Relaxed structures from a DFT study of these cases:
- bulk tetragonal (P4mm) PbZr0.5Ti0.5O3; ordered alloy, stress-free
- bulk fcc Cu; stress-free
- a shorted capacitor of tetragonal (P4mm) PbZr0.5Ti0.5O3 (001) between Cu(001) electrodes; 17 cation planes thick, ending in (Zr,Ti)O2, ordered alloy, fcc Cu strained to fit the film, abrupt single-domain model

They can include metastable forms, forms that only their symmetry keeps from distorting, and reference structures, such as a clean host or a free molecule. Many lattices were held, and may come from another functional. Learned potentials proposed many of the starting structures, and made any amorphous part.

A periodic stack of film and electrode (30 Cu, 52 O, 16 Pb, 9 Ti and 9 Zr atoms), relaxed in r2SCAN+rVV10 with its third lattice vector free:
116
Lattice="5.6398 0 0 0 5.6398 0 0.564 1.6919 47.4107" pbc="T T T"
Pb 2.827 2.818 0.02
Pb 0.005 5.635 0.02
O 1.346 1.432 1.629
O 4.255 1.477 1.629
O 1.388 4.164 1.629
O 4.299 4.204 1.63
Zr 2.825 5.638 1.938
Ti 5.646 2.817 1.987
O 5.651 2.816 3.756
O 2.831 5.635 3.928
Pb 2.831 2.816 4.275
Pb 5.651 5.635 4.275
O 1.373 1.454 5.865
O 4.29 1.454 5.865
O 1.373 4.177 5.865
O 4.29 4.177 5.865
Ti 5.651 2.816 6.227
Zr 2.831 5.635 6.158
O 5.651 2.816 7.994
O 2.831 5.635 8.16
Pb 2.831 2.816 8.512
Pb 5.651 5.635 8.512
O 1.373 1.454 10.1
O 4.29 1.454 10.1
O 1.373 4.177 10.1
O 4.29 4.177 10.1
Zr 2.831 5.635 10.39
Ti 5.651 2.816 10.463
O 5.651 2.816 12.229
O 2.831 5.635 12.393
Pb 2.831 2.816 12.746
Pb 5.651 5.635 12.746
O 1.373 1.454 14.335
O 4.29 1.454 14.335
O 1.373 4.177 14.335
O 4.29 4.177 14.335
Zr 2.831 5.635 14.624
Ti 5.651 2.816 14.698
O 5.651 2.816 16.464
O 2.831 5.635 16.627
Pb 2.831 2.816 16.981
Pb 5.651 5.635 16.981
O 1.373 1.454 18.569
O 4.29 1.454 18.569
O 1.373 4.177 18.569
O 4.29 4.177 18.569
Ti 5.651 2.816 18.932
Zr 2.831 5.635 18.859
O 5.651 2.816 20.698
O 2.831 5.635 20.862
Pb 2.831 2.816 21.216
Pb 5.651 5.635 21.216
O 1.373 1.454 22.804
O 4.29 1.454 22.805
O 1.373 4.177 22.804
O 4.29 4.177 22.804
Zr 2.831 5.635 23.096
Ti 5.651 2.816 23.167
O 5.651 2.816 24.934
O 2.831 5.635 25.099
Pb 2.831 2.816 25.446
Pb 5.651 5.635 25.446
O 1.364 1.438 27.04
O 4.282 1.461 27.018
O 1.39 4.161 27.044
O 4.303 4.185 27.022
Zr 2.835 5.636 27.333
Ti 5.649 2.815 27.387
O 5.627 2.793 29.156
O 2.888 5.627 29.345
Pb 2.834 2.84 29.644
Pb 5.65 5.672 29.645
O 1.472 1.54 31.172
O 4.203 4.057 31.246
O 1.295 4.252 31.162
O 4.417 1.342 31.258
Ti 5.665 2.826 31.534
Zr 2.832 5.641 31.572
Cu 3.929 3.466 33.848
Cu 4.979 6.798 33.839
Cu 1.632 2.217 33.863
Cu 0.593 4.504 33.871
Cu 2.774 5.658 34.146
Cu 5.6 2.83 35.646
Cu 3.359 1.755 35.687
Cu 2.22 3.912 35.697
Cu 4.521 5.083 35.689
Cu 1.039 6.228 35.695
Cu 2.792 5.656 37.446
Cu 1.657 2.253 37.48
Cu 3.922 3.4 37.483
Cu 0.54 4.512 37.463
Cu 5.028 6.793 37.483
Cu 2.22 3.943 39.24
Cu 4.494 5.101 39.24
Cu 1.111 6.197 39.239
Cu 3.352 1.702 39.314
Cu 5.599 2.841 39.257
Cu 1.572 2.31 41.038
Cu 3.969 3.489 41.038
Cu 2.747 5.551 41.034
Cu 5.149 6.727 41.038
Cu 0.54 4.518 41.162
Cu 3.362 1.698 42.404
Cu 5.496 2.796 42.937
Cu 2.267 3.83 42.936
Cu 4.459 5.205 42.937
Cu 1.231 6.24 42.938
O 5.068 2.938 44.845
O 2.134 3.391 44.843
O 4.614 5.642 44.842
O 1.679 6.098 44.84
Zr 3.378 1.696 45.128
Ti 0.558 4.515 45.244
O 0.56 4.517 47.001
O 3.379 1.692 47.078
